Relaxed structures: BS2

The amount of Te in BS2 was varied, by putting it in place of one S atom (site 2 of 4) in cells of 48 and 24 atoms. In each cell the atoms and the lattice relaxed.

BS2 (P21/c), relaxed in r2SCAN+D4 (our DFT code):
{"group": "P2_1/c", "cell": {"a": 6.839, "b": 10.546, "c": 7.76, "beta": 117.56}, "sites": [["B", "4e", 0.0199, 0.1344, 0.2516], ["B", "4e", 0.1718, 0.6335, 0.7659], ["S", "4e", 0.0829, 0.198, 0.7589], ["S", "4e", 0.2436, 0.0326, 0.2733], ["S", "4e", 0.2438, 0.586, 0.2753], ["S", "4e", 0.3867, 0.7392, 0.7854]]}

BS2 (P21/c), relaxed in optB88-vdW (CP2K):
{"group": "P2_1/c", "cell": {"a": 6.795, "b": 10.572, "c": 7.618, "beta": 117.49}, "sites": [["B", "4e", 0.0192, 0.1339, 0.2515], ["B", "4e", 0.1765, 0.6338, 0.7676], ["S", "4e", 0.0826, 0.1977, 0.76], ["S", "4e", 0.2482, 0.0332, 0.2755], ["S", "4e", 0.2482, 0.5839, 0.2787], ["S", "4e", 0.3955, 0.7394, 0.7897]]}

Te substituting for S (site 2 of 4) in BS2 (P21/c), 3.12% Te, relaxed in r2SCAN+D3(BJ) (our DFT code):
48
Lattice="3.6681 0.0158 -6.8634 10.1261 0.0089 6.8784 -6.9165 -10.5378 0.007" pbc="T T T"
S 0.202 -7.753 -5.39
B 1.611 -6.649 -5.254
S 1.189 -4.889 -5.344
B 2.64 -3.823 -5.166
S 2.224 -2.061 -5.219
S -2.627 -10.147 -4.963
B 3.868 -1.373 -5.029
S -1.605 -7.979 -1.911
S 5.277 -7.974 -1.911
S 6.225 -6.133 -1.855
S 6.237 -0.311 -1.883
B -0.206 -9.101 -1.811
S -0.65 -6.145 -1.803
S 0.388 -3.17 -1.775
S 7.292 -3.15 -1.801
S 1.455 -8.436 -1.66
B 1.057 -6.667 -1.677
B 0.787 -1.401 -1.717
B 7.692 -1.383 -1.74
S 2.511 -5.594 -1.558
B 2.044 -3.842 -1.599
S 9.4 -0.876 -1.553
S 3.442 -2.726 -1.459
S 2.495 -0.886 -1.531
S 3.333 -7.814 1.486
S -2.542 -9.625 1.55
S 4.307 -9.645 1.561
B 4.709 -6.674 1.617
S 4.287 -4.914 1.558
B -0.832 -9.124 1.747
B 5.795 -3.924 1.708
S 5.509 -2.134 1.653
B 6.01 -9.121 1.754
S -0.418 -7.357 1.806
S 6.364 -7.342 1.798
B 7.159 -1.425 1.832
S 0.62 -10.183 1.898
Te 7.8 -4.626 1.948
S 0.679 -4.342 1.9
S 1.609 -2.49 1.978
S 8.662 -2.378 1.97
S 9.455 -0.325 5.028
B 3.004 -9.112 5.078
S 4.66 -8.434 5.23
B 4.268 -6.664 5.162
B 5.273 -3.852 5.233
S 5.734 -5.606 5.254
S 6.67 -2.737 5.387

Te substituting for S (site 2 of 4) in BS2 (P21/c), 3.12% Te, relaxed in rVV10 (our DFT code):
48
Lattice="3.6521 0.0161 -6.8573 10.0736 -0.0002 6.8677 -6.8754 -10.5841 0.0131" pbc="T T T"
S 0.165 -7.787 -5.423
S 1.175 -4.905 -5.376
B 1.585 -6.679 -5.27
B 2.64 -3.842 -5.162
S 2.229 -2.065 -5.215
B 3.885 -1.379 -5.004
S -2.584 -10.183 -4.925
S -1.631 -8.021 -1.94
S 5.212 -8.02 -1.943
S 6.183 -6.152 -1.875
S 6.185 -0.331 -1.901
B -0.226 -9.152 -1.824
S -0.653 -6.161 -1.815
S 0.4 -3.186 -1.774
S 7.261 -3.179 -1.801
S 1.446 -8.484 -1.661
B 1.061 -6.699 -1.678
B 0.786 -1.401 -1.709
B 7.657 -1.398 -1.739
B 2.067 -3.861 -1.583
S 2.531 -5.627 -1.547
S 2.498 -0.87 -1.503
S 9.369 -0.87 -1.535
S 3.47 -2.736 -1.42
S -2.54 -9.689 1.53
S 4.277 -9.717 1.544
S 3.279 -7.858 1.452
S 4.238 -4.933 1.537
B 4.659 -6.707 1.6
S 5.477 -2.138 1.649
B 5.759 -3.942 1.705
B -0.826 -9.17 1.75
B 5.984 -9.174 1.756
S -0.418 -7.387 1.81
S 6.325 -7.38 1.8
B 7.142 -1.436 1.845
S 0.64 -10.226 1.928
S 0.697 -4.377 1.923
Te 7.782 -4.671 1.972
S 1.651 -2.5 2.019
S 8.659 -2.386 1.996
S 9.383 -0.341 5.007
B 2.966 -9.161 5.062
S 4.634 -8.484 5.232
B 4.246 -6.701 5.156
B 5.273 -3.874 5.242
S 5.728 -5.644 5.264
S 6.681 -2.756 5.411

Te substituting for S (site 2 of 4) in BS2 (P21/c), 3.12% Te, relaxed in optB88-vdW (CP2K):
48
Lattice="3.6383 0.014 -6.7787 10.1246 -0.0037 6.8365 -6.8898 -10.5708 -0.0117" pbc="T T T"
S 0.157 -7.782 -5.364
S 1.169 -4.906 -5.322
B 1.581 -6.68 -5.21
S 2.217 -2.072 -5.161
B 2.635 -3.846 -5.106
S -2.61 -10.177 -4.892
B 3.869 -1.385 -4.948
S -1.629 -8.012 -1.918
S 5.228 -8.017 -1.899
S 6.203 -0.331 -1.856
B -0.22 -9.139 -1.801
S -0.656 -6.152 -1.789
S 6.196 -6.15 -1.834
S 0.393 -3.18 -1.763
S 7.279 -3.176 -1.765
B 1.058 -6.687 -1.656
B 0.787 -1.398 -1.69
B 7.677 -1.396 -1.697
S 1.449 -8.47 -1.635
B 2.058 -3.852 -1.567
S 2.53 -5.617 -1.53
S 2.498 -0.865 -1.48
S 9.389 -0.87 -1.49
S 3.465 -2.731 -1.4
S -2.534 -9.679 1.507
S 4.296 -9.716 1.545
S 3.304 -7.856 1.457
S 4.267 -4.936 1.539
B 4.687 -6.71 1.606
S 5.503 -2.136 1.646
B -0.822 -9.157 1.73
B 5.785 -3.94 1.706
B 6.003 -9.178 1.76
S -0.408 -7.378 1.797
S 6.349 -7.386 1.809
B 7.164 -1.431 1.846
S 0.646 -10.207 1.906
S 0.705 -4.378 1.902
Te 7.807 -4.669 1.98
S 1.652 -2.499 1.994
S 8.685 -2.374 1.998
B 3.002 -9.149 5.03
S 9.432 -0.344 4.998
B 4.273 -6.696 5.12
S 4.669 -8.476 5.204
S 5.756 -5.641 5.222
B 5.302 -3.87 5.204
S 6.711 -2.754 5.376

Te substituting for S (site 2 of 4) in BS2 (P21/c), 6.25% Te, relaxed in r2SCAN+D3(BJ) (our DFT code):
24
Lattice="-6.9829 -0.0258 0.0012 -3.261 -0.0005 -6.8956 -0.0406 -10.5114 0.0183" pbc="T T T"
S -6.869 -7.8 -5.418
S -5.869 -4.903 -5.376
S -5.908 -9.644 -5.335
B -5.483 -6.671 -5.283
B -4.363 -3.917 -5.192
S -4.661 -2.13 -5.246
B -4.203 -9.131 -5.132
S -3.838 -7.351 -5.075
B -3.016 -1.419 -5.054
S -2.717 -10.14 -4.972
Te -2.36 -4.618 -4.932
S -8.49 -2.39 -4.91
S -1.613 -7.95 -1.892
S -7.633 -0.342 -1.875
B -7.202 -9.106 -1.8
S -7.632 -6.145 -1.792
S -6.569 -3.176 -1.814
S -5.538 -8.442 -1.669
B -5.922 -6.67 -1.696
B -6.172 -1.408 -1.747
S -4.455 -5.611 -1.622
B -4.916 -3.855 -1.638
S -4.465 -0.897 -1.562
S -3.52 -2.739 -1.482

Te substituting for S (site 2 of 4) in BS2 (P21/c), 6.25% Te, relaxed in rVV10 (our DFT code):
24
Lattice="-6.9568 -0.0177 0.0091 -3.241 0.0065 -6.8762 -0.0281 -10.5585 0.0231" pbc="T T T"
S -6.869 -7.829 -5.432
S -5.853 -4.912 -5.393
S -5.885 -9.701 -5.33
B -5.475 -6.693 -5.283
B -4.338 -3.924 -5.18
S -4.627 -2.124 -5.234
B -4.175 -9.168 -5.106
S -3.821 -7.373 -5.05
B -2.971 -1.411 -5.022
S -2.67 -10.165 -4.92
Te -2.322 -4.649 -4.889
S -8.407 -2.374 -4.856
S -1.637 -7.991 -1.913
S -7.625 -0.347 -1.869
B -7.189 -9.143 -1.795
S -7.607 -6.15 -1.791
S -6.53 -3.189 -1.801
S -5.513 -8.479 -1.652
B -5.891 -6.693 -1.684
B -6.144 -1.406 -1.729
S -4.407 -5.635 -1.603
B -4.864 -3.865 -1.616
S -4.43 -0.875 -1.532
S -3.46 -2.742 -1.447

Te substituting for S (site 2 of 4) in BS2 (P21/c), 6.25% Te, relaxed in r2SCAN+D4 (our DFT code):
24
Lattice="-7.0094 -0.0267 0.0058 -3.2688 -0.0036 -6.9411 -0.0421 -10.5187 0.0143" pbc="T T T"
S -6.883 -7.807 -5.452
S -5.923 -9.652 -5.369
S -5.883 -4.911 -5.407
B -5.496 -6.679 -5.317
S -4.674 -2.137 -5.279
B -4.217 -9.14 -5.169
B -4.376 -3.924 -5.226
S -3.852 -7.36 -5.112
B -3.029 -1.424 -5.088
S -2.732 -10.151 -5.01
Te -2.371 -4.624 -4.969
S -8.529 -2.395 -4.94
S -1.609 -7.956 -1.904
S -7.654 -0.341 -1.882
B -7.223 -9.113 -1.811
S -7.655 -6.15 -1.801
S -6.592 -3.178 -1.822
B -6.194 -1.41 -1.755
S -5.56 -8.447 -1.683
B -5.945 -6.675 -1.707
S -4.478 -5.614 -1.632
B -4.939 -3.858 -1.648
S -4.486 -0.9 -1.573
S -3.542 -2.743 -1.494

Te substituting for S (site 2 of 4) in BS2 (P21/c), 6.25% Te, relaxed in HSE06+D3(BJ) (our DFT code):
24
Lattice="-6.894 -0.0245 -0.0194 -3.2397 0.0038 -6.7539 -0.0384 -10.4407 0.0234" pbc="T T T"
S -6.813 -7.756 -5.321
S -5.827 -4.866 -5.278
S -5.854 -9.585 -5.234
B -5.438 -6.626 -5.181
B -4.325 -3.888 -5.092
S -4.622 -2.108 -5.149
B -4.158 -9.066 -5.023
S -3.797 -7.293 -4.964
S -2.674 -10.066 -4.857
B -2.98 -1.408 -4.95
Te -9.229 -4.615 -4.846
S -8.375 -2.38 -4.824
S -1.617 -7.885 -1.861
S -7.564 -0.34 -1.855
B -7.128 -9.04 -1.777
S -7.548 -6.092 -1.779
S -6.497 -3.158 -1.791
B -5.848 -6.623 -1.672
B -6.104 -1.396 -1.724
S -5.468 -8.387 -1.634
S -4.382 -5.573 -1.599
B -4.846 -3.824 -1.613
S -3.46 -2.708 -1.457
S -4.405 -0.88 -1.535

Te substituting for S (site 2 of 4) in BS2 (P21/c), 6.25% Te, relaxed in optB88-vdW (CP2K):
24
Lattice="-6.9812 -0.0102 -0.015 -3.2762 0.009 -6.8284 -0.0169 -10.5534 0.0213" pbc="T T T"
S -6.892 -7.828 -5.407
S -5.875 -4.914 -5.373
S -5.912 -9.699 -5.305
B -5.495 -6.695 -5.254
B -4.362 -3.923 -5.155
S -4.658 -2.124 -5.212
B -4.203 -9.168 -5.076
S -3.845 -7.376 -5.01
B -3.003 -1.411 -4.995
S -2.695 -10.16 -4.891
Te -2.345 -4.646 -4.856
S -8.456 -2.352 -4.855
S -1.631 -7.988 -1.894
S -7.65 -0.336 -1.875
B -7.203 -9.127 -1.798
S -7.631 -6.14 -1.79
S -6.557 -3.175 -1.824
S -5.53 -8.462 -1.65
B -5.914 -6.678 -1.688
B -6.167 -1.393 -1.74
S -4.431 -5.62 -1.615
B -4.893 -3.85 -1.626
S -4.455 -0.863 -1.535
S -3.488 -2.73 -1.446
